Relaxed structures: Fm-3m HfN(100) on Fm-3m Li2Se(110)

12 cells of HfN(100) on 5 of Li2Se(110), with [02-1] along [1-11]; the film is strained by +4.3% and −1.7% in the plane and −0.2% along its normal. The learned potential PET-MAD placed the film on the substrate, for up to three pairs of terminations. DFT then relaxed up to 6 Å on each side of the interface, with the rest of the substrate held and the rest of the film rigid, and the same atoms of each slab alone.

The interface (72 Hf, 90 Li, 72 N and 45 Se atoms), relaxed in r2SCAN+rVV10:
279
Lattice="-8.4201 5.9539 0 -4.2101 -11.9079 0 0 0 44.8" pbc="T T F"
Se -12.627 -5.955 7.036
Se -8.416 -5.955 7.036
Se -4.207 -5.955 7.036
Se -8.416 -0.001 7.036
Se -4.206 -0.001 7.036
Li -10.521 -7.279 7.134
Li -6.311 -7.279 7.134
Li -10.523 -4.632 7.141
Li -6.313 -4.632 7.141
Li -2.103 -4.632 7.141
Li -10.521 -1.325 7.134
Li -6.311 -1.325 7.134
Li -2.101 -1.325 7.134
Li -6.313 1.322 7.141
Li -2.103 1.322 7.141
Li -4.211 -10.443 9.119
Se -6.312 -8.931 9.08
Li -8.42 -7.419 9.123
Li -4.21 -7.419 9.123
Li -8.421 -4.489 9.119
Li -4.211 -4.489 9.119
Se -10.522 -2.977 9.08
Se -6.312 -2.977 9.08
Se -2.102 -2.977 9.08
Li -8.42 -1.465 9.123
Li -4.21 -1.465 9.123
Li -8.421 1.465 9.119
Li -4.211 1.465 9.119
Se -6.312 2.977 9.08
Li -8.42 4.489 9.123
Li -10.521 -7.438 11.216
Li -6.311 -7.438 11.216
Se -8.419 -5.954 11.232
Se -4.209 -5.954 11.232
Li -10.525 -4.467 11.216
Li -6.315 -4.467 11.216
Li -2.105 -4.467 11.216
Li -10.521 -1.484 11.216
Li -6.311 -1.484 11.216
Li -2.101 -1.484 11.216
Se -8.419 0 11.232
Se -4.209 0 11.232
Li -6.315 1.487 11.216
Li -2.105 1.487 11.216
Se -8.419 5.954 11.232
Li -4.21 -10.419 13.31
Se -6.315 -8.931 13.31
Li -8.42 -7.442 13.31
Li -4.21 -7.442 13.31
Li -8.42 -4.465 13.31
Li -4.21 -4.465 13.31
Se -10.525 -2.977 13.31
Se -6.315 -2.977 13.31
Se -2.105 -2.977 13.31
Li -8.42 -1.489 13.31
Li -4.21 -1.488 13.31
Li -8.42 1.488 13.31
Li -4.21 1.488 13.31
Se -6.315 2.977 13.31
Li -8.42 4.465 13.31
Li -6.315 -7.442 15.416
Se -8.42 -5.954 15.416
Se -4.21 -5.954 15.416
Li -10.525 -4.465 15.416
Li -6.315 -4.465 15.416
Li -2.105 -4.465 15.416
Li -10.525 -1.488 15.416
Li -6.315 -1.488 15.416
Li -2.105 -1.488 15.416
Se -8.42 0 15.416
Se -4.21 0 15.416
Se 0 0 15.416
Li -6.315 1.488 15.416
Li -2.105 1.488 15.416
Li -6.315 4.465 15.416
Li -4.21 -10.419 17.521
Se -6.315 -8.931 17.521
Li -8.42 -7.442 17.521
Li -4.21 -7.442 17.521
Li -8.42 -4.465 17.521
Li -4.21 -4.465 17.521
Se -10.525 -2.977 17.521
Se -6.315 -2.977 17.521
Se -2.105 -2.977 17.521
Li -8.42 -1.489 17.521
Li -4.21 -1.488 17.521
Li -8.42 1.488 17.521
Li -4.21 1.488 17.521
Se -6.315 2.977 17.521
Li -8.42 4.465 17.521
Li -6.323 -7.399 19.552
Se -8.448 -5.961 19.609
Se -4.204 -5.939 19.581
Li -6.329 -4.473 19.621
Li -10.521 -4.449 19.592
Li -10.498 -1.467 19.607
Li -6.313 -1.497 19.629
Se -8.414 -0.009 19.638
Se -4.206 -0.023 19.611
Li -2.095 1.442 19.556
Li -6.346 1.463 19.637
Li -6.353 4.431 19.621
Se -8.412 5.94 19.618
Li -2.071 -4.458 19.653
Li -2.093 -1.525 19.655
Li -4.098 -10.331 21.592
Se -6.307 -8.909 21.594
Li -8.562 -7.536 21.619
Li -4.215 -7.411 21.62
Li -4.211 -4.428 21.633
Li -4.157 1.475 21.64
Li -8.535 -4.496 21.696
Se -10.513 -2.903 21.743
Li -8.332 -1.551 21.72
Li -4.109 -1.513 21.717
Se -6.308 -3.02 21.754
Se -2.085 -3.008 21.829
Se -6.353 2.885 21.786
Li -8.437 4.447 21.755
Li -8.491 1.416 21.871
Li -6.419 -7.282 23.392
Li -6.123 -10.403 23.504
Li -10.543 -1.145 23.525
Li -6.197 1.067 23.485
Se -12.465 -5.746 23.648
Se -8.578 -6.158 23.676
Se -4.4 -5.819 23.7
Li -6.567 -4.656 23.681
Se -3.947 -0.036 23.749
Se -8.233 -0.242 23.853
Li -6.066 -1.881 24.055
Li -6.641 4.337 24.128
Li -10.344 -4.523 24.193
Li -2.752 -3.881 24.205
Li -1.794 -1.01 24.352
N -5.976 -2.634 26.235
N -2.789 -3.672 26.296
N -6.986 4.276 26.34
N -4.914 -9.604 26.427
N -8.068 -8.626 26.438
N -10.174 -4.624 26.372
N -1.774 -0.697 26.418
Hf -9.044 -6.617 26.48
Hf -12.302 -5.635 26.457
N -6.955 -5.633 26.49
Hf -4.863 -4.707 26.496
N -9.147 -1.699 26.532
Hf -3.924 -1.623 26.515
Hf -7.107 -0.634 26.538
Hf -5.945 -7.644 26.6
N -3.841 -6.663 26.582
Hf -8.064 -3.63 26.564
Hf -11.249 -2.647 26.601
Hf -10.099 0.284 26.562
N -4.97 0.335 26.581
N -8.056 1.342 26.556
Hf -2.861 1.301 26.555
Hf -5.94 2.302 26.61
Hf -9.08 3.253 26.573
Hf -4.922 -9.651 28.74
Hf -8.063 -8.596 28.75
N -5.947 -7.636 28.687
N -9.09 -6.63 28.661
N -12.292 -5.642 28.652
Hf -7.002 -5.626 28.738
Hf -10.184 -4.681 28.712
N -4.912 -4.649 28.665
N -8.078 -3.657 28.666
Hf -2.815 -3.644 28.684
N -11.226 -2.671 28.691
Hf -5.954 -2.667 28.684
N -3.849 -1.667 28.663
N -7.018 -0.684 28.703
Hf -1.747 -0.682 28.707
N -10.177 0.316 28.691
N -2.83 1.307 28.676
N -5.965 2.307 28.698
N -9.112 3.293 28.669
Hf -7 4.324 28.71
Hf -3.847 -6.615 28.777
Hf -9.119 -1.676 28.768
Hf -4.935 0.29 28.769
Hf -8.068 1.305 28.78
Hf -5.974 -7.626 30.933
Hf -9.121 -6.625 30.91
Hf -12.28 -5.648 30.906
Hf -4.897 -4.653 30.916
Hf -8.059 -3.66 30.916
Hf -11.229 -2.669 30.94
Hf -3.867 -1.67 30.91
Hf -7.027 -0.68 30.935
Hf -10.171 0.314 30.933
Hf -2.793 1.3 30.923
Hf -5.955 2.301 30.941
Hf -9.129 3.292 30.918
N -4.904 -9.611 30.995
N -8.073 -8.621 31
N -3.859 -6.636 31.012
N -7.011 -5.638 30.995
N -10.175 -4.649 30.984
N -2.812 -3.655 30.977
N -5.96 -2.666 30.977
N -9.117 -1.677 31.007
N -1.759 -0.685 30.982
N -4.91 0.311 31.008
N -8.066 1.311 31.012
N -7.014 4.281 30.984
Hf -4.911 -9.611 33.194
Hf -8.068 -8.619 33.194
N -5.963 -7.627 33.194
N -9.121 -6.635 33.194
Hf -3.858 -6.635 33.194
N -12.278 -5.642 33.194
Hf -7.016 -5.642 33.194
Hf -10.173 -4.65 33.194
N -4.911 -4.65 33.194
N -8.068 -3.658 33.194
Hf -2.805 -3.658 33.194
N -11.226 -2.665 33.194
Hf -5.963 -2.665 33.194
Hf -9.121 -1.673 33.194
N -3.858 -1.673 33.194
N -7.016 -0.681 33.194
Hf -1.753 -0.681 33.194
N -10.173 0.312 33.194
Hf -4.911 0.312 33.194
Hf -8.068 1.304 33.194
N -2.805 1.304 33.194
N -5.963 2.296 33.194
N -9.121 3.289 33.194
Hf -7.016 4.281 33.194
Hf -5.961 -7.627 35.436
Hf -9.119 -6.634 35.436
Hf -12.276 -5.642 35.436
Hf -4.909 -4.65 35.436
Hf -8.066 -3.658 35.436
Hf -11.224 -2.665 35.436
Hf -3.856 -1.673 35.436
Hf -7.014 -0.68 35.436
Hf -10.171 0.312 35.436
Hf -2.804 1.304 35.436
Hf -5.961 2.296 35.436
Hf -9.119 3.289 35.436
N -4.908 -9.613 35.462
N -8.065 -8.62 35.462
N -3.855 -6.636 35.462
N -7.013 -5.643 35.462
N -10.17 -4.651 35.462
N -2.803 -3.659 35.462
N -5.96 -2.666 35.462
N -9.118 -1.674 35.462
N -1.75 -0.682 35.462
N -4.908 0.311 35.462
N -8.065 1.303 35.462
N -7.013 4.28 35.462
Hf -4.908 -9.612 37.587
Hf -8.066 -8.619 37.587
Hf -3.856 -6.635 37.587
Hf -7.013 -5.642 37.587
Hf -10.171 -4.65 37.587
Hf -2.803 -3.658 37.587
Hf -5.961 -2.665 37.587
Hf -9.118 -1.673 37.587
Hf -1.75 -0.681 37.587
Hf -4.908 0.311 37.587
Hf -8.066 1.304 37.587
Hf -7.013 4.281 37.587
N -5.958 -7.628 37.772
N -9.116 -6.635 37.772
N -12.273 -5.643 37.772
N -4.906 -4.651 37.772
N -8.063 -3.658 37.772
N -11.221 -2.666 37.772
N -3.853 -1.674 37.772
N -7.011 -0.681 37.772
N -10.168 0.311 37.772
N -2.801 1.303 37.772
N -5.958 2.296 37.772
N -9.116 3.288 37.772

The strained slab of Fm-3m HfN(100) alone (72 Hf and 72 N atoms), relaxed in r2SCAN+rVV10:
144
Lattice="-8.4201 5.9539 0 -4.2101 -11.9079 0 0 0 25.6" pbc="T T F"
N -4.908 -9.625 7.134
N -8.065 -8.633 7.134
N -3.855 -6.648 7.134
N -7.013 -5.656 7.134
N -10.17 -4.663 7.134
N -2.803 -3.671 7.134
N -5.96 -2.679 7.134
N -9.118 -1.686 7.134
N -1.75 -0.694 7.134
N -4.908 0.298 7.134
N -8.065 1.29 7.134
N -7.013 4.268 7.134
Hf -5.96 -7.64 7.311
Hf -9.118 -6.648 7.311
Hf -12.275 -5.656 7.311
Hf -4.908 -4.663 7.311
Hf -8.065 -3.671 7.311
Hf -11.223 -2.679 7.311
Hf -3.855 -1.686 7.311
Hf -7.013 -0.694 7.311
Hf -10.17 0.298 7.311
Hf -2.803 1.291 7.311
Hf -5.96 2.283 7.311
Hf -9.118 3.275 7.311
N -5.96 -7.64 9.409
N -9.118 -6.648 9.409
N -12.275 -5.655 9.409
N -4.907 -4.663 9.409
N -8.065 -3.671 9.409
N -11.223 -2.679 9.409
N -3.855 -1.686 9.409
N -7.013 -0.694 9.409
N -10.17 0.298 9.409
N -2.803 1.291 9.409
N -5.96 2.283 9.409
N -9.118 3.275 9.409
Hf -4.907 -9.625 9.47
Hf -8.065 -8.633 9.47
Hf -3.855 -6.648 9.47
Hf -7.013 -5.656 9.47
Hf -10.17 -4.663 9.47
Hf -2.803 -3.671 9.47
Hf -5.96 -2.679 9.47
Hf -9.118 -1.686 9.47
Hf -1.75 -0.694 9.47
Hf -4.908 0.298 9.47
Hf -8.065 1.291 9.47
Hf -7.013 4.268 9.47
Hf -5.959 -7.64 11.644
Hf -9.117 -6.648 11.644
Hf -12.275 -5.655 11.644
Hf -4.907 -4.663 11.644
Hf -8.065 -3.671 11.644
Hf -11.222 -2.678 11.644
Hf -3.855 -1.686 11.644
Hf -7.012 -0.693 11.644
Hf -10.17 0.299 11.644
Hf -2.802 1.291 11.644
Hf -5.96 2.283 11.644
Hf -9.117 3.276 11.644
N -4.907 -9.624 11.724
N -8.065 -8.632 11.724
N -3.855 -6.648 11.724
N -7.012 -5.655 11.724
N -10.17 -4.663 11.724
N -2.802 -3.671 11.724
N -5.96 -2.678 11.724
N -9.117 -1.686 11.724
N -1.75 -0.694 11.724
N -4.907 0.299 11.724
N -8.065 1.291 11.724
N -7.012 4.268 11.724
Hf -4.907 -9.624 13.919
Hf -8.065 -8.632 13.919
N -5.96 -7.64 13.919
N -9.117 -6.648 13.919
Hf -3.855 -6.648 13.919
N -12.275 -5.655 13.919
Hf -7.012 -5.655 13.919
Hf -10.17 -4.663 13.919
N -4.907 -4.663 13.919
N -8.065 -3.671 13.919
Hf -2.802 -3.671 13.919
N -11.222 -2.678 13.919
Hf -5.96 -2.678 13.919
Hf -9.117 -1.686 13.919
N -3.855 -1.686 13.919
N -7.012 -0.694 13.919
Hf -1.75 -0.694 13.919
N -10.17 0.299 13.919
Hf -4.907 0.299 13.919
Hf -8.065 1.291 13.919
N -2.802 1.291 13.919
N -5.96 2.283 13.919
N -9.117 3.276 13.919
Hf -7.012 4.268 13.919
N -4.904 -9.626 16.187
N -8.062 -8.633 16.187
Hf -5.958 -7.64 16.161
Hf -9.116 -6.647 16.161
N -3.852 -6.649 16.187
Hf -12.273 -5.655 16.161
N -7.009 -5.656 16.187
N -10.167 -4.664 16.187
Hf -4.905 -4.663 16.161
Hf -8.063 -3.67 16.161
N -2.799 -3.672 16.187
Hf -11.22 -2.678 16.161
N -5.957 -2.679 16.187
N -9.114 -1.687 16.187
Hf -3.853 -1.686 16.161
Hf -7.011 -0.693 16.161
N -1.747 -0.695 16.187
Hf -10.168 0.299 16.161
N -4.904 0.298 16.187
N -8.062 1.29 16.187
Hf -2.8 1.291 16.161
Hf -5.958 2.283 16.161
Hf -9.116 3.276 16.161
N -7.009 4.267 16.187
Hf -4.905 -9.625 18.312
Hf -8.062 -8.632 18.312
Hf -3.852 -6.648 18.312
Hf -7.01 -5.655 18.312
Hf -10.167 -4.663 18.312
Hf -2.8 -3.671 18.312
Hf -5.957 -2.678 18.312
Hf -9.115 -1.686 18.312
Hf -1.747 -0.694 18.312
Hf -4.905 0.298 18.312
Hf -8.062 1.291 18.312
Hf -7.01 4.268 18.312
N -5.955 -7.641 18.497
N -9.112 -6.648 18.497
N -12.27 -5.656 18.497
N -4.902 -4.664 18.497
N -8.06 -3.671 18.497
N -11.217 -2.679 18.497
N -3.85 -1.687 18.497
N -7.007 -0.694 18.497
N -10.165 0.298 18.497
N -2.797 1.29 18.497
N -5.955 2.283 18.497
N -9.112 3.275 18.497
